Relaxed structures from a DFT study of the gas-phase abstraction Ni(dmap)2 + H → Ni(CH3N(CH3)CHCH(CH3)O)(dmap) + H2; dmap: 1-dimethylamino-2-propoxide

They can include metastable forms and fragments. Learned potentials proposed many of the starting structures.

A free molecule (10 C, 24 H, 2 N, 1 Ni and 2 O atoms, singlet), relaxed in ωB97X-D3(BJ):
39
pbc="F F F"
Ni -0.04 0.039 -0.006
C -0.251 -0.479 -4.018
H 0.445 -0.219 -4.834
H -1.13 0.183 -4.075
H -0.594 -1.513 -4.171
C 0.407 -0.356 -2.646
H 1.301 -1.023 -2.643
O -0.483 -0.708 -1.632
C 0.877 1.073 -2.378
H 0.029 1.751 -2.556
H 1.723 1.393 -3.016
N 1.236 1.186 -0.944
C 2.574 0.634 -0.671
H 2.744 0.661 0.413
H 2.624 -0.407 -1.014
H 3.351 1.223 -1.191
C 1.18 2.583 -0.483
H 0.173 2.983 -0.662
H 1.377 2.603 0.595
H 1.919 3.199 -1.027
C -0.121 0.837 3.965
H -0.808 1.682 3.798
H 0.87 1.248 4.21
H -0.479 0.251 4.829
C -0.024 -0.013 2.701
H 0.66 -0.866 2.924
O 0.45 0.74 1.627
C -1.385 -0.584 2.306
H -2.104 0.247 2.259
H -1.772 -1.346 3.008
N -1.277 -1.147 0.938
C -0.653 -2.482 0.945
H 0.328 -2.432 1.435
H -1.29 -3.206 1.486
H -0.517 -2.804 -0.096
C -2.592 -1.225 0.282
H -3.26 -1.91 0.836
H -3.042 -0.224 0.253
H -2.448 -1.573 -0.748

A free molecule (10 C, 24 H, 2 N, 1 Ni and 2 O atoms, triplet), relaxed in ωB97X-D3(BJ):
39
pbc="F F F"
Ni 0 0 -0.003
C -2.806 -2.881 0.527
H -3.61 -2.439 1.134
H -3.071 -2.751 -0.535
H -2.752 -3.96 0.749
C -1.485 -2.174 0.824
H -1.261 -2.326 1.904
O -1.573 -0.809 0.543
C -0.343 -2.8 0.006
H -0.666 -2.85 -1.047
H -0.104 -3.829 0.341
N 0.846 -1.935 0.056
C 1.548 -2.021 1.34
H 2.353 -1.274 1.352
H 1.973 -3.032 1.497
H 0.854 -1.798 2.161
C 1.775 -2.181 -1.048
H 2.573 -1.426 -1.011
H 1.245 -2.078 -2.005
H 2.215 -3.196 -0.991
C 2.725 2.82 -1.033
H 2.654 2.44 -2.066
H 3.692 2.499 -0.619
H 2.704 3.923 -1.059
C 1.587 2.25 -0.189
H 1.701 2.653 0.842
O 1.633 0.855 -0.164
C 0.227 2.714 -0.738
H 0.209 2.511 -1.82
H 0.065 3.8 -0.589
N -0.858 1.926 -0.13
C -2.088 1.947 -0.922
H -2.526 2.964 -0.967
H -2.809 1.25 -0.472
H -1.872 1.61 -1.946
C -1.136 2.329 1.252
H -0.217 2.274 1.85
H -1.871 1.633 1.68
H -1.53 3.363 1.297

A free molecule (10 C, 23 H, 2 N, 1 Ni and 2 O atoms, doublet), relaxed in ωB97X-D3(BJ):
38
pbc="F F F"
Ni 0.321 -0.304 0.031
C -2.239 1.034 2.841
H -1.481 0.762 3.593
H -2.25 2.13 2.75
H -3.229 0.704 3.201
C -1.889 0.405 1.495
H -2.673 0.71 0.768
O -0.637 0.858 1.054
C -1.897 -1.128 1.596
H -1.278 -1.417 2.46
H -2.92 -1.524 1.76
N -1.28 -1.72 0.401
C -0.789 -3.079 0.618
H -0.106 -3.091 1.48
H -1.617 -3.791 0.809
H -0.225 -3.401 -0.269
C -2.154 -1.666 -0.772
H -3.055 -2.296 -0.636
H -2.472 -0.631 -0.956
H -1.595 -2.017 -1.651
C 3.697 -0.875 -0.92
H 3.668 -1.082 0.163
H 4.516 -0.166 -1.126
H 3.908 -1.821 -1.441
C 2.357 -0.322 -1.384
H 2.428 -0.083 -2.463
O 1.307 -1.254 -1.149
C 1.912 0.891 -0.585
H 2.467 1.099 0.338
N 1.467 2.044 -1.212
C 0.533 1.904 -2.317
H 0.514 2.834 -2.904
H -0.489 1.7 -1.94
H 0.828 1.078 -2.975
C 1.143 3.162 -0.334
H 1.946 3.293 0.405
H 0.195 2.98 0.203
H 1.067 4.082 -0.932

A free molecule (10 C, 23 H, 2 N, 1 Ni and 2 O atoms, quartet), relaxed in ωB97X-D3(BJ):
38
pbc="F F F"
Ni 0.046 0.009 -0.087
C -0.088 -0.266 3.952
H 0.623 -1.105 3.873
H 0.455 0.603 4.35
H -0.882 -0.54 4.667
C -0.656 0.066 2.574
H -1.359 0.919 2.699
O 0.363 0.416 1.683
C -1.446 -1.128 2.013
H -0.812 -2.025 2.096
H -2.38 -1.315 2.579
N -1.724 -0.922 0.582
C -2.013 -2.17 -0.126
H -1.185 -2.878 0.024
H -2.95 -2.634 0.238
H -2.094 -1.956 -1.2
C -2.795 0.053 0.353
H -3.764 -0.318 0.739
H -2.553 1 0.856
H -2.875 0.243 -0.726
C 0.663 -0.472 -4.004
H 0.949 -1.499 -3.725
H 1.408 -0.078 -4.715
H -0.316 -0.513 -4.502
C 0.571 0.401 -2.756
H 0.28 1.425 -3.078
O -0.404 -0.099 -1.867
C 1.898 0.454 -2.034
H 2.56 -0.416 -2.109
N 1.869 1.039 -0.738
C 1.485 2.455 -0.688
H 2.28 3.097 -1.109
H 1.299 2.729 0.359
H 0.561 2.612 -1.26
C 3.03 0.764 0.106
H 3.251 -0.312 0.083
H 2.787 1.043 1.14
H 3.92 1.321 -0.24

The reactants' complex (10 C, 25 H, 2 N, 1 Ni and 2 O atoms, doublet), relaxed in ωB97X-D3(BJ):
40
pbc="F F F"
Ni -0.054 0.053 -0.007
C -0.716 0.099 -3.877
H -0.227 0.55 -4.758
H -1.526 0.766 -3.54
H -1.166 -0.858 -4.181
C 0.274 -0.132 -2.737
H 1.064 -0.82 -3.112
O -0.351 -0.722 -1.633
C 0.946 1.19 -2.333
H 0.172 1.971 -2.272
H 1.7 1.512 -3.079
N 1.535 1.071 -0.993
C 2.704 0.192 -0.963
H 3.042 0.086 0.078
H 2.435 -0.802 -1.347
H 3.535 0.597 -1.573
C 1.84 2.37 -0.399
H 0.928 2.983 -0.379
H 2.167 2.22 0.638
H 2.624 2.903 -0.971
C -0.631 1.22 3.697
H -1.257 1.958 3.168
H 0.27 1.735 4.062
H -1.192 0.839 4.568
C -0.237 0.095 2.742
H 0.404 -0.617 3.309
O 0.491 0.586 1.652
C -1.483 -0.663 2.261
H -2.258 0.072 1.993
H -1.894 -1.322 3.053
N -1.177 -1.421 1.041
C -0.288 -2.558 1.286
H 0.642 -2.211 1.758
H -0.763 -3.312 1.944
H -0.039 -3.027 0.324
C -2.38 -1.841 0.326
H -2.976 -2.559 0.922
H -2.995 -0.958 0.103
H -2.086 -2.296 -0.629
H -1.076 1.052 -0.143

A free molecule (10 C, 23 H, 2 N, 1 Ni and 2 O atoms, doublet), relaxed in ωB97X-V:
38
pbc="F F F"
Ni 0.308 -0.317 0.025
C -2.241 1.049 2.819
H -1.476 0.788 3.57
H -2.255 2.145 2.714
H -3.228 0.721 3.187
C -1.895 0.407 1.478
H -2.684 0.702 0.749
O -0.645 0.858 1.027
C -1.893 -1.126 1.593
H -1.275 -1.404 2.464
H -2.914 -1.532 1.753
N -1.262 -1.721 0.403
C -0.767 -3.078 0.636
H -0.086 -3.08 1.5
H -1.595 -3.789 0.832
H -0.2 -3.409 -0.248
C -2.141 -1.692 -0.77
H -3.034 -2.333 -0.622
H -2.475 -0.662 -0.968
H -1.58 -2.048 -1.648
C 3.682 -0.877 -0.942
H 3.674 -1.09 0.141
H 4.49 -0.157 -1.157
H 3.895 -1.818 -1.473
C 2.328 -0.336 -1.381
H 2.38 -0.093 -2.462
O 1.291 -1.28 -1.134
C 1.873 0.868 -0.572
H 2.43 1.061 0.356
N 1.463 2.041 -1.195
C 0.535 1.938 -2.31
H 0.547 2.876 -2.887
H -0.499 1.758 -1.947
H 0.815 1.112 -2.977
C 1.16 3.16 -0.31
H 1.955 3.258 0.445
H 0.197 3.009 0.211
H 1.126 4.09 -0.9
